Relaxed point defects in GaCo7Lu4 (P-3m1)

Each is one defect in a periodic cell, named by the atoms that it adds and removes. Nearby atoms may have rearranged, and its site needn't be the most stable one. Unless it was free, the lattice is the bulk crystal's, which may come from another functional.

One interstitial H atom (Co21Ga3HLu12, net moment 27.7 μB), relaxed in r2SCAN with the lattice free:
37
Lattice="0 0 8.4418 7.511 4.3365 0 -7.511 4.3365 0" pbc="T T T"
Lu 0.005 2.884 0.606
Lu -2.504 7.221 0.606
Lu 2.506 7.225 0.606
H -5.005 5.777 1.478
Co -2.489 2.85 2.136
Co -1.213 5.061 2.136
Co 1.229 5.083 2.136
Co 3.782 5.083 2.136
Co 6.224 5.061 2.136
Co -0.01 7.187 2.136
Co 2.506 2.953 2.187
Co -6.315 5.02 2.187
Co -3.695 5.02 2.187
Lu 0 2.887 3.684
Lu -2.499 7.224 3.684
Lu 2.506 7.219 3.684
Co -7.501 4.336 4.212
Co -2.509 4.336 4.212
Co 2.506 4.323 4.212
Lu -5.005 5.777 4.753
Lu 0.002 5.777 4.758
Lu 5.01 5.777 4.758
Co 0.01 1.466 6.301
Co -6.231 3.602 6.301
Co -3.779 3.602 6.301
Co -1.246 3.606 6.293
Co 1.235 3.589 6.301
Co 3.776 3.589 6.301
Co -2.509 5.803 6.301
Co 2.506 5.781 6.293
Co -1.253 7.943 6.293
Lu -5.005 5.777 7.793
Lu 0.002 5.777 7.829
Lu 5.01 5.777 7.829
Ga -2.499 4.33 8.439
Ga 2.506 4.334 8.439
Ga 0 8.666 8.439
